Relaxed surfaces of AuRh2IrY2Hg2 (Pmmm)

Miller indices refer to the conventional cell with roughly a = 4.3 Å, b = 4.3 Å, c = 7.8 Å. A slab's termination, or an adsorbate's site, needn't be the most stable one. Unless it was free, the lattice is the bulk crystal's, which may come from another functional.

A (001) slab (2 Au, 4 Hg, 2 Ir, 4 Rh and 4 Y atoms), relaxed in r2SCAN+rVV10 with the first 8 atoms held:
16
Lattice="4.3161 0 0 0 4.3386 0 0 0 28.797" pbc="T T F"
Y 0 0 11.361
Hg 2.158 2.169 11.395
Rh 2.158 0 13.397
Au 0 2.169 13.397
Y 0 0 15.434
Hg 2.158 2.169 15.4
Ir 2.158 0 17.272
Rh 0 2.169 17.272
Y 0 0 7.672
Hg 2.158 2.169 7.676
Ir 2.158 0 9.504
Rh 0 2.169 9.513
Y 0 0 19.203
Hg 2.158 2.169 19.178
Rh 2.158 0 20.981
Au 0 2.169 21.173

A (001) slab (4 Au, 8 Hg, 4 Ir, 8 Rh and 8 Y atoms), relaxed in r2SCAN+rVV10:
32
Lattice="6.1198 0 0 0.0319 6.1197 0 0 0 30.7996" pbc="T T F"
Au 1.538 1.53 7.736
Rh 1.554 4.59 8.011
Y 3.089 3.092 9.641
Y 6.139 6.088 9.641
Hg 3.067 0.005 9.685
Hg 6.129 3.055 9.685
Ir 4.598 1.53 11.489
Rh 4.614 4.59 11.538
Rh 1.538 1.53 11.562
Ir 1.554 4.59 11.56
Y 0.003 -0.001 13.362
Hg 3.069 0.008 13.404
Y 3.073 3.06 13.362
Hg 6.127 3.052 13.404
Au 1.538 1.53 15.4
Rh 4.598 1.53 15.391
Rh 1.554 4.59 15.408
Au 4.614 4.59 15.4
Y 6.117 0.001 17.438
Hg 0.025 3.068 17.396
Y 3.079 3.059 17.438
Hg 3.083 6.111 17.396
Ir 4.598 1.53 19.239
Rh 4.614 4.59 19.238
Rh 1.538 1.53 19.262
Ir 1.554 4.59 19.311
Hg 0.023 3.065 21.114
Hg 3.085 6.115 21.114
Y 0.013 0.032 21.159
Y 3.063 3.028 21.159
Rh 4.598 1.53 22.788
Au 4.614 4.59 23.064

A (112) slab (5 Au, 10 Hg, 5 Ir, 10 Rh and 10 Y atoms), relaxed in r2SCAN+rVV10:
40
Lattice="6.1198 0 0 -0.0319 9.8748 0 0 0 25.0282" pbc="T T F"
Hg 2.979 8.305 7.515
Hg 6.065 3.493 7.632
Y 6.052 8.193 7.615
Au 4.603 0.857 7.737
Y 2.977 3.461 7.677
Rh 1.589 5.841 7.83
Ir 4.429 5.842 7.833
Rh 1.424 0.847 7.893
Hg 3.058 1.569 10.143
Y 6.103 1.623 10.126
Ir 1.535 3.982 10.102
Rh 4.551 3.983 10.095
Y 3.028 6.426 10.082
Hg 6.093 6.387 10.076
Au 1.467 8.911 10.113
Rh 4.599 8.899 10.131
Rh 1.538 2.093 12.514
Ir 4.598 2.093 12.514
Y 0.001 4.477 12.455
Hg 3.058 4.493 12.475
Rh 1.522 7.03 12.514
Au 4.582 7.03 12.514
Hg -0.014 9.568 12.553
Y 3.043 9.583 12.573
Ir 1.541 0.204 14.926
Rh 4.645 0.203 14.933
Hg 0.018 2.617 14.885
Y 3.092 2.563 14.902
Au 1.577 5.149 14.915
Rh 4.565 5.162 14.897
Y 0.016 7.634 14.946
Hg 3.071 7.674 14.953
Rh 1.652 3.339 17.136
Rh 1.455 8.22 17.198
Ir 4.734 8.219 17.195
Au 4.593 3.329 17.291
Y 0.098 0.725 17.351
Hg 3.131 0.692 17.396
Y 3.111 5.867 17.413
Hg 0.065 5.756 17.513

A (100) slab (3 Au, 6 Hg, 3 Ir, 6 Rh and 6 Y atoms), relaxed in r2SCAN+rVV10 with the first 8 atoms held:
24
Lattice="4.3161 0 0 0 7.7498 0 0 0 26.1466" pbc="T T F"
Au 0 0 11.989
Hg 2.158 2.003 11.989
Rh 0 3.875 11.989
Hg 2.158 5.747 11.989
Rh 2.158 0 14.158
Y 0 2.036 14.158
Ir 2.158 3.875 14.158
Y 0 5.714 14.158
Hg 2.158 2.038 7.495
Hg 2.158 5.712 7.495
Au 0 0 7.714
Rh 0 3.875 7.779
Y 0 2.031 9.761
Ir 2.158 3.875 9.842
Y 0 5.719 9.761
Rh 2.158 0 9.851
Au 0 0 16.344
Hg 2.158 1.991 16.292
Hg 2.158 5.759 16.292
Rh 0 3.875 16.375
Rh 2.158 0 18.207
Ir 2.158 3.875 18.318
Y 0 2.036 18.683
Y 0 5.714 18.683

A (010) slab (3 Au, 6 Hg, 3 Ir, 6 Rh and 6 Y atoms), relaxed in r2SCAN+rVV10 with the first 8 atoms held:
24
Lattice="4.3386 0 0 0 7.7498 0 0 0 26.0902" pbc="T T F"
Rh 0 0 11.966
Hg 2.169 2.003 11.966
Ir 0 3.875 11.966
Hg 2.169 5.747 11.966
Au 2.169 0 14.124
Y 0 2.036 14.124
Rh 2.169 3.875 14.124
Y 0 5.714 14.124
Hg 2.169 1.984 7.484
Hg 2.169 5.766 7.484
Ir 0 3.875 7.766
Rh 0 0 7.884
Au 2.169 0 9.835
Y 0 2.04 9.754
Rh 2.169 3.875 9.824
Y 0 5.71 9.754
Rh 0 0 16.311
Hg 2.169 1.978 16.252
Ir 0 3.875 16.339
Hg 2.169 5.772 16.252
Rh 2.169 3.875 18.249
Au 2.169 0 18.325
Y 0 2.022 18.521
Y 0 5.728 18.521

A (101) slab (6 Au, 12 Hg, 6 Ir, 12 Rh and 12 Y atoms), relaxed in r2SCAN+rVV10:
48
Lattice="8.6322 0 0 0 8.8816 0 0 0 26.6572" pbc="T T F"
Rh 8.59 2.47 8.024
Rh 2.199 6.927 8.146
Hg 6.487 0.719 8.425
Hg 2.147 0.76 8.372
Y 0.111 5.028 8.437
Y 4.186 4.82 8.534
Ir 2.095 3.364 9.521
Ir 6.555 3.47 9.5
Au 8.615 7.844 9.546
Au 4.385 7.874 9.49
Y 4.336 1.796 10.322
Hg 6.457 6.08 10.423
Y 8.623 1.69 10.53
Hg 2.158 6.002 10.622
Rh 4.35 4.425 11.379
Rh 8.576 4.457 11.431
Rh 6.439 8.862 11.448
Rh 2.19 0.02 11.497
Hg 2.171 2.827 12.331
Hg 6.456 2.801 12.344
Y 4.329 7.104 12.395
Y 8.608 7.115 12.399
Au 4.317 1.062 13.235
Ir 2.15 5.51 13.35
Ir 6.466 5.491 13.308
Au 0.001 1.057 13.422
Y 0.013 3.897 14.263
Y 4.291 3.886 14.258
Hg 2.14 8.2 14.314
Hg 6.487 8.174 14.326
Rh 2.123 2.139 15.209
Rh 6.506 2.1 15.16
Rh 4.26 6.544 15.226
Rh 0.034 6.576 15.278
Hg 6.474 4.999 16.035
Y 4.307 0.43 16.127
Hg 2.141 4.921 16.234
Y 0.019 0.324 16.335
Au 4.299 3.157 17.112
Ir 6.411 7.637 17.136
Au 0.069 3.127 17.167
Ir 2.238 7.531 17.158
Y 8.502 6.181 18.123
Hg 2.171 1.4 18.233
Y 4.427 5.973 18.22
Hg 6.464 1.359 18.285
Rh 6.515 4.074 18.511
Rh 4.274 8.531 18.634

A (011) slab (6 Au, 12 Hg, 6 Ir, 12 Rh and 12 Y atoms), relaxed in r2SCAN+rVV10:
48
Lattice="8.6772 0 0 0 8.8706 0 0 0 26.6122" pbc="T T F"
Hg 6.55 5.407 7.857
Ir 4.162 4.042 8.014
Au 6.568 8.093 8.24
Hg 2.248 6.136 8.418
Y 4.376 1.472 8.532
Y 8.616 1.688 8.613
Rh 2.204 3.187 9.496
Rh 6.416 3.194 9.458
Rh 0.124 7.679 9.712
Rh 4.282 7.735 9.776
Y 8.674 4.932 10.201
Hg 2.149 0.577 10.442
Y 4.368 5.027 10.452
Hg 6.513 0.653 10.612
Ir 0.002 2.291 11.3
Ir 4.3 2.238 11.362
Au 2.135 6.686 11.514
Au 6.572 6.708 11.451
Hg 6.534 3.928 12.239
Hg 2.141 3.939 12.262
Y 0.017 8.528 12.484
Y 4.322 8.498 12.463
Rh 8.675 5.71 13.228
Rh 2.162 1.295 13.275
Rh 6.501 1.275 13.337
Rh 4.336 5.731 13.384
Y 4.356 2.913 14.128
Y 8.661 2.943 14.15
Hg 2.195 7.514 14.373
Hg 6.479 7.503 14.35
Au 6.474 4.755 15.098
Au 2.233 4.733 15.161
Ir 4.34 0.279 15.312
Ir 8.639 0.333 15.25
Hg 2.174 1.917 16.001
Hg 6.487 1.994 16.171
Y 0.03 6.414 16.16
Y 4.336 6.509 16.411
Rh 8.621 3.706 16.836
Rh 4.463 3.762 16.9
Rh 6.543 8.254 17.116
Rh 2.078 8.247 17.154
Y 4.277 0.883 18
Y 0.037 1.099 18.081
Hg 6.586 5.305 18.194
Au 2.229 3.348 18.372
Ir 8.501 7.399 18.598
Hg 2.211 6.034 18.755

A (103) slab (10 Au, 20 Hg, 10 Ir, 20 Rh and 20 Y atoms), relaxed in r2SCAN+rVV10:
80
Lattice="8.6322 0 0 0 15.1483 0 0 0 26.3981" pbc="T T F"
Au 4.363 10.091 7.854
Hg 2.149 14.101 7.92
Ir 6.455 1.734 8.232
Y 8.581 6.555 8.247
Y 4.351 6.66 8.236
Hg 6.462 14.184 8.152
Hg 2.151 3.612 8.649
Rh 7.967 3.937 8.704
Rh 4.964 3.96 8.704
Rh 2.27 11.543 8.98
Rh 6.388 11.553 9.007
Hg 2.143 8.73 9.108
Y 0.226 1.107 9.261
Y 4.072 1.114 9.26
Hg 6.472 8.635 9.294
Ir 6.452 5.851 9.831
Ir 2.164 6.042 9.801
Au 0.029 13.314 9.833
Au 4.281 13.34 9.84
Y 0.013 10.417 10.353
Y 4.297 10.386 10.631
Hg 6.464 2.757 10.729
Rh 0.036 7.609 10.881
Rh 4.277 7.555 10.933
Rh 6.49 15.137 10.904
Rh 2.148 0.056 11.04
Y 0.143 4.702 11.297
Y 4.155 4.693 11.302
Hg 2.143 12.274 11.635
Hg 6.483 12.28 11.637
Au 0.16 1.875 12.15
Ir 2.098 9.405 12.088
Ir 6.526 9.439 12.091
Au 4.14 1.888 12.154
Hg 6.478 6.626 12.481
Hg 2.15 6.607 12.647
Y 4.317 14.129 12.702
Y 8.625 14.104 12.728
Rh 8.629 11.243 13.123
Rh 2.145 3.67 13.156
Rh 6.461 3.786 13.243
Rh 4.313 11.361 13.275
Y 0.001 8.475 13.696
Y 4.309 8.5 13.67
Hg 6.467 0.849 13.751
Hg 2.162 0.83 13.917
Au 4.476 5.58 14.248
Au 8.457 5.568 14.244
Ir 2.21 13.165 14.307
Ir 6.414 13.199 14.31
Hg 2.167 10.324 14.761
Hg 6.46 10.33 14.763
Y 4.459 2.754 15.101
Y 8.471 2.763 15.096
Rh 6.465 7.4 15.358
Rh 2.174 7.467 15.494
Rh 4.352 14.995 15.517
Rh 8.594 15.049 15.465
Hg 2.148 4.699 15.669
Y 8.613 12.218 15.767
Y 4.329 12.188 16.045
Ir 6.48 1.413 16.597
Ir 2.136 1.605 16.567
Au 4.345 9.29 16.565
Au 8.597 9.264 16.558
Y 4.542 6.349 17.137
Y 8.388 6.342 17.138
Hg 2.156 13.969 17.104
Hg 6.459 13.874 17.29
Rh 2.072 11.051 17.391
Rh 6.586 11.061 17.418
Rh 0.648 3.496 17.695
Rh 3.651 3.519 17.694
Hg 6.467 3.844 17.749
Y 0.035 0.796 18.162
Y 4.265 0.901 18.151
Ir 2.139 5.721 18.166
Hg 2.146 8.42 18.247
Hg 6.465 8.504 18.479
Au 0.047 12.513 18.544

A (111) slab (8 Au, 16 Hg, 8 Ir, 16 Rh and 16 Y atoms), relaxed in r2SCAN+rVV10:
64
Lattice="6.1198 0 0 -0.0319 16.664 0 0 0 26.6842" pbc="T T F"
Ir 1.621 13.136 8.008
Rh 4.335 13.175 7.954
Hg 2.984 10.706 8.08
Y 2.928 2.844 8.417
Hg 6.033 2.791 8.358
Y 5.989 11.156 8.365
Au 4.542 0.486 9.153
Au 1.302 8.693 9.2
Rh 1.524 0.592 9.267
Rh 4.571 8.73 9.306
Hg 6.026 6.262 9.383
Y 6.076 14.694 9.54
Y 3.006 6.482 9.75
Hg 3.006 14.833 9.733
Rh 4.486 4.138 10.362
Ir 1.528 4.151 10.358
Ir 4.6 12.452 10.549
Rh 1.478 12.44 10.556
Y 6.095 1.885 11.241
Y 3.024 10.205 11.179
Hg 3.048 1.853 11.278
Hg 6.098 10.153 11.331
Au 1.45 16.059 11.916
Rh 4.579 16.057 11.924
Rh 1.538 7.753 12.006
Au 4.576 7.754 11.989
Y 0.002 5.328 12.451
Hg 3.057 5.316 12.568
Hg -0.015 13.674 12.602
Y 3.048 13.669 12.591
Rh 1.543 3.048 13.329
Ir 4.569 3.051 13.332
Ir 1.551 11.366 13.353
Rh 4.577 11.368 13.355
Hg 0.015 0.743 14.082
Y 3.072 0.748 14.094
Hg 3.063 9.101 14.116
Y -0.002 9.089 14.233
Au 1.543 6.662 14.695
Rh 4.582 6.663 14.679
Rh 1.508 15.024 14.76
Au 4.638 15.022 14.768
Hg 0.022 4.264 15.353
Y 0.025 12.531 15.443
Hg 3.072 12.563 15.406
Y 3.096 4.212 15.506
Ir 1.52 1.964 16.135
Rh 4.642 1.976 16.128
Rh 1.633 10.278 16.322
Ir 4.592 10.266 16.326
Y 3.114 7.934 16.934
Hg 3.082 16.248 16.951
Y 0.012 16.387 17.145
Hg 0.094 8.155 17.302
Rh 1.549 5.687 17.378
Rh 4.595 13.824 17.417
Au 4.818 5.723 17.485
Au 1.578 13.93 17.531
Y 0.131 3.26 18.32
Hg 0.087 11.626 18.326
Y 3.192 11.573 18.267
Hg 3.136 3.71 18.604
Rh 1.785 1.242 18.73
Ir 4.498 1.281 18.676
